Relaxed surfaces of ZrN (P63/mmc)

Miller indices refer to the conventional cell with roughly a = 3.1 Å, c = 5.6 Å. A slab's termination, or an adsorbate's site, needn't be the most stable one. Unless it was free, the lattice is the bulk crystal's, which may come from another functional.

A (10-11) slab (24 N and 24 Zr atoms), relaxed in PBEsol:
48
Lattice="3.169 0 0 0 12.5473 0 0 0 29.8075" pbc="T T F"
Zr 0 12.227 7.767
N 0 10.353 8.598
N 1.585 4.094 8.737
Zr 0 2.596 8.798
Zr 1.585 8.691 8.845
N 1.585 0.87 8.905
N 0 7.323 9.075
Zr 0 5.257 9.693
Zr 1.585 11.284 10.014
N 0 2.974 10.939
N 1.585 9.209 10.992
Zr 1.585 1.309 11.205
Zr 0 7.567 11.323
N 1.585 5.924 11.355
N 0 12.215 11.473
Zr 1.585 3.894 12.316
Zr 0 10.156 12.44
N 1.585 1.825 13.441
N 0 8.09 13.542
Zr 0 0.141 13.678
Zr 1.585 6.374 13.707
N 0 4.698 13.801
N 1.585 10.995 13.867
Zr 0 2.692 14.859
Zr 1.585 8.926 14.948
N 0 0.623 15.941
N 1.585 6.919 16.007
Zr 0 5.243 16.101
Zr 1.585 11.477 16.13
N 1.585 3.527 16.265
N 0 9.793 16.367
Zr 1.585 1.462 17.367
Zr 0 7.724 17.492
N 1.585 11.949 18.334
Zr 1.585 4.051 18.485
N 0 5.693 18.452
Zr 0 10.309 18.603
N 0 2.408 18.816
N 1.585 8.644 18.869
Zr 0 0.333 19.794
Zr 1.585 6.36 20.115
N 1.585 4.295 20.733
N 0 10.747 20.903
Zr 0 2.926 20.963
Zr 1.585 9.021 21.009
N 0 7.523 21.07
N 1.585 1.264 21.209
Zr 1.585 11.938 22.041

A (10-11) slab (12 N and 12 Zr atoms), relaxed in PBEsol with the first 8 atoms held:
24
Lattice="3.169 0 0 1.5845 6.2736 0 0 0 28.7792" pbc="T T F"
N 3.169 0.603 12.436
Zr 3.169 5.208 12.641
N 1.585 3.54 12.847
Zr 1.585 1.471 13.875
N 3.169 5.676 14.904
Zr 1.585 4.008 15.109
N 3.169 2.339 15.315
Zr 3.169 0.271 16.343
N 3.169 2.869 7.739
Zr 1.585 1.294 7.868
N 1.585 6.117 8.038
Zr 1.585 4.071 8.617
N 1.585 1.757 9.983
Zr 3.169 0.089 10.267
N 3.169 4.711 10.312
Zr 3.169 2.708 11.339
N 1.585 4.447 17.31
Zr 3.169 2.787 17.607
N 1.585 1.174 17.833
Zr 3.169 5.349 18.752
N 3.169 3.256 19.841
Zr 1.585 1.551 20.091
N 0 0.001 20.159
Zr 1.585 4.407 21.067

A (10-10) slab (12 N and 12 Zr atoms), relaxed in PBEsol:
24
Lattice="3.169 0 0 0 5.6415 0 0 0 30.5518" pbc="T T F"
N 0 4.231 7.793
Zr 1.585 2.875 8.384
Zr 1.585 5.587 8.384
N 0 1.41 9.358
N 1.585 4.231 10.233
Zr 0 0.003 11.142
Zr 0 2.818 11.142
N 1.585 1.41 12.07
N 0 4.231 12.994
Zr 1.585 2.822 13.906
Zr 1.585 5.64 13.906
N 0 1.41 14.816
N 1.585 4.231 15.736
Zr 0 0.001 16.645
Zr 0 2.819 16.645
N 1.585 1.41 17.558
N 0 4.231 18.482
Zr 1.585 2.824 19.41
Zr 1.585 5.638 19.41
N 0 1.41 20.319
N 1.585 4.231 21.194
Zr 0 0.054 22.168
Zr 0 2.766 22.168
N 1.585 1.41 22.759

A (20-21) slab (32 N and 32 Zr atoms), relaxed in PBEsol:
64
Lattice="3.169 0 0 0 23.224 0 0 0 25.6668" pbc="T T F"
Zr 0 22.944 7.835
N 1.585 4.169 7.894
N 0 15.86 7.869
Zr 0 2.719 8.159
Zr 1.585 14.317 8.26
Zr 1.585 17.028 8.731
N 1.585 1.079 8.806
Zr 0 5.384 8.784
N 0 12.982 8.778
N 1.585 9.776 9.127
N 0 21.422 9.199
Zr 0 8.316 9.463
Zr 1.585 19.882 9.569
Zr 0 11.126 9.786
N 1.585 6.622 10.018
N 0 18.292 10.055
N 0 3.664 10.264
N 1.585 15.322 10.258
Zr 1.585 22.587 10.363
Zr 1.585 2.104 10.874
Zr 0 13.735 10.901
N 1.585 12.111 11.284
N 0 0.54 11.535
Zr 1.585 4.835 11.471
N 0 9.108 11.522
Zr 0 16.499 11.461
N 1.585 20.762 11.71
Zr 1.585 7.554 12.082
Zr 0 19.202 12.192
Zr 1.585 10.319 12.648
N 0 5.971 12.702
N 1.585 17.556 12.692
N 1.585 3.047 12.965
N 0 14.686 12.974
Zr 0 21.922 13.019
Zr 1.585 13.04 13.475
Zr 0 1.464 13.585
N 0 11.48 13.957
N 1.585 8.477 14.132
N 1.585 23.134 14.145
Zr 0 4.183 14.195
Zr 1.585 15.742 14.206
N 0 20.131 14.383
Zr 0 6.913 14.792
Zr 1.585 18.506 14.765
Zr 0 9.654 15.304
N 1.585 5.353 15.403
N 0 16.919 15.408
N 0 2.396 15.649
N 1.585 13.95 15.612
Zr 1.585 21.116 15.88
Zr 0 12.36 16.098
Zr 1.585 0.701 16.204
N 1.585 10.819 16.468
N 0 22.465 16.54
Zr 1.585 3.633 16.883
N 0 7.939 16.861
Zr 0 15.213 16.935
N 1.585 19.259 16.888
Zr 0 17.925 17.407
Zr 1.585 6.298 17.508
N 0 4.849 17.773
Zr 1.585 9.297 17.831
N 1.585 16.382 17.797

A (20-23) slab (40 N and 40 Zr atoms), relaxed in PBEsol:
80
Lattice="3.169 0 0 0 27.9352 0 0 0 26.0848" pbc="T T F"
Zr 0 27.69 7.848
N 1.585 8.562 8.211
N 0 22.243 8.223
Zr 1.585 23.656 8.16
N 0 25.476 8.224
N 1.585 1.226 8.252
Zr 0 10.047 8.292
Zr 1.585 6.36 8.41
N 1.585 11.638 8.448
Zr 0 19.994 8.738
Zr 0 2.639 8.809
N 1.585 4.304 9.205
N 0 14.889 9.308
Zr 1.585 16.326 9.351
Zr 0 12.748 9.464
N 0 17.962 9.612
Zr 1.585 25.967 9.756
N 0 6.799 10.109
N 1.585 20.597 10.323
N 1.585 23.817 10.337
Zr 1.585 8.38 10.393
N 0 10.036 10.42
Zr 0 22.19 10.442
Zr 0 4.707 10.698
Zr 1.585 0.717 10.767
N 0 2.386 11.055
Zr 1.585 18.529 11.08
N 0 26.839 11.127
N 1.585 13.007 11.213
Zr 0 14.682 11.556
N 1.585 16.334 11.64
Zr 1.585 10.796 11.85
Zr 0 24.59 11.936
N 1.585 5.17 12.3
Zr 0 6.849 12.509
N 1.585 8.564 12.686
N 0 22.394 12.717
Zr 1.585 2.87 12.77
N 0 19.124 12.816
Zr 1.585 20.701 12.847
Zr 0 27.081 13.238
N 1.585 0.723 13.269
Zr 0 16.977 13.315
N 0 11.282 13.399
N 1.585 25.388 13.368
Zr 1.585 12.998 13.575
N 0 14.676 13.785
Zr 1.585 23.192 14.148
Zr 0 9.051 14.235
N 0 3.512 14.445
Zr 1.585 5.164 14.529
N 0 6.839 14.872
Zr 0 1.317 15.004
N 1.585 17.461 15.029
N 1.585 20.942 14.958
Zr 0 19.129 15.318
Zr 1.585 15.139 15.387
Zr 1.585 25.591 15.642
N 1.585 9.81 15.665
Zr 0 11.467 15.692
N 0 23.965 15.748
N 0 27.184 15.762
N 1.585 13.047 15.975
Zr 0 21.814 16.328
N 1.585 1.885 16.472
Zr 1.585 7.099 16.621
Zr 0 3.521 16.733
N 1.585 4.958 16.777
N 0 15.543 16.88
Zr 1.585 17.207 17.276
Zr 1.585 27.787 17.347
N 0 8.209 17.636
Zr 0 13.487 17.675
Zr 1.585 9.8 17.792
N 0 18.621 17.832
N 0 11.284 17.874
N 1.585 22.306 17.861
Zr 0 24.126 17.925
N 1.585 25.538 17.862
Zr 1.585 20.092 18.236

A (11-24) slab (20 N and 20 Zr atoms), relaxed in PBEsol:
40
Lattice="5.4889 0 0 0 8.4851 0 0 0 24.4814" pbc="T T F"
N 4.692 0.039 7.626
Zr 5.454 2.003 7.614
N 0.797 4.282 7.626
Zr 0.035 6.245 7.614
Zr 2.83 0.471 8.462
Zr 2.659 4.713 8.462
N 3.741 2.789 8.612
N 1.748 7.032 8.612
N 0.893 1.675 9.533
N 4.596 5.917 9.533
Zr 5.473 3.832 9.675
Zr 0.016 8.074 9.675
N 3.631 0.445 10.616
Zr 2.725 2.499 10.594
N 1.858 4.687 10.616
Zr 2.764 6.741 10.594
N 4.551 3.504 11.74
N 0.938 7.746 11.74
Zr 5.485 1.426 11.77
Zr 0.004 5.669 11.77
Zr 2.748 0.157 12.711
N 1.806 2.323 12.741
Zr 2.741 4.4 12.711
N 3.682 6.565 12.741
N 4.603 1.139 13.866
Zr 5.47 3.328 13.887
N 0.886 5.382 13.866
Zr 0.019 7.57 13.887
Zr 2.728 1.995 14.807
Zr 2.76 6.237 14.807
N 3.637 4.152 14.949
N 1.852 8.394 14.949
N 0.997 3.037 15.87
N 4.492 7.28 15.87
Zr 5.403 1.113 16.019
Zr 0.086 5.356 16.019
N 3.541 1.545 16.856
Zr 2.71 3.824 16.867
N 1.948 5.787 16.856
Zr 2.779 8.066 16.867

A (20-21) slab (48 N and 48 Zr atoms), relaxed in PBEsol with the first 33 atoms held:
96
Lattice="3.169 0 0 1.5845 34.836 0 0 0 25.6668" pbc="T T F"
N 3.169 0.506 11.389
N 1.585 12.118 11.389
N 3.169 23.73 11.389
Zr 1.585 4.833 11.5
Zr 3.169 16.445 11.5
Zr 1.585 28.057 11.5
N 3.169 9.161 11.611
N 1.585 20.772 11.611
N 3.169 32.384 11.611
Zr 1.585 7.574 12.167
Zr 3.169 19.186 12.167
Zr 1.585 30.798 12.167
N 3.169 5.987 12.722
N 1.585 17.599 12.722
N 3.169 29.211 12.722
Zr 1.585 10.315 12.833
Zr 3.169 21.927 12.833
Zr 1.585 33.539 12.833
N 1.585 3.03 12.944
N 3.169 14.642 12.944
N 1.585 26.254 12.944
Zr 3.169 1.444 13.5
Zr 1.585 13.056 13.5
Zr 3.169 24.668 13.5
N 3.169 11.469 14.056
N 1.585 23.081 14.056
N 3.169 34.693 14.056
Zr 3.169 4.184 14.167
Zr 1.585 15.796 14.167
Zr 3.169 27.408 14.167
N 1.585 8.512 14.278
N 3.169 20.124 14.278
N 1.585 31.736 14.278
Zr 1.585 9.632 7.314
Zr 1.585 33.015 7.355
N 3.169 11.058 7.477
N 3.169 34.449 7.489
Zr 3.169 1.131 7.935
Zr 3.169 24.568 7.892
Zr 1.585 12.564 7.964
N 1.585 26.13 8.104
N 1.585 2.68 8.247
N 3.169 14.103 8.275
Zr 3.169 4.155 8.721
Zr 1.585 15.583 8.678
Zr 3.169 27.548 8.746
N 1.585 23.524 8.775
N 3.169 17.15 8.922
N 1.585 5.733 9.099
N 1.585 8.928 9.224
Zr 1.585 18.69 9.174
N 3.169 20.228 9.172
N 1.585 29.08 9.166
N 1.585 32.324 9.256
Zr 3.169 7.318 9.352
Zr 3.169 30.704 9.411
Zr 1.585 21.661 9.736
Zr 3.169 10.461 9.901
Zr 3.169 33.817 9.944
Zr 1.585 25.072 10.514
Zr 1.585 2.005 10.629
N 3.169 26.776 10.642
N 3.169 3.562 10.685
Zr 3.169 13.571 10.653
N 1.585 15.146 10.682
Zr 3.169 6.947 14.734
Zr 1.585 18.629 14.737
N 1.585 28.56 15.018
Zr 3.169 30.088 15.017
N 1.585 5.379 15.412
N 3.169 17.017 15.397
N 3.169 2.462 15.614
N 1.585 14.035 15.602
Zr 3.169 9.602 15.748
Zr 3.169 32.862 15.693
Zr 1.585 21.437 15.776
Zr 1.585 0.887 16.108
Zr 3.169 12.383 16.121
Zr 1.585 24.341 16.125
N 3.169 26.125 16.296
N 3.169 22.791 16.426
N 1.585 34.227 16.39
N 1.585 10.925 16.455
N 3.169 7.751 16.824
N 1.585 19.437 16.806
Zr 1.585 3.717 16.941
Zr 3.169 15.35 16.887
Zr 1.585 27.703 16.889
Zr 1.585 6.432 17.39
Zr 3.169 18.094 17.368
N 3.169 29.14 17.479
N 3.169 4.903 17.796
N 1.585 16.539 17.758
Zr 1.585 30.695 17.788
N 3.169 32.225 18.187
Zr 1.585 33.674 18.337
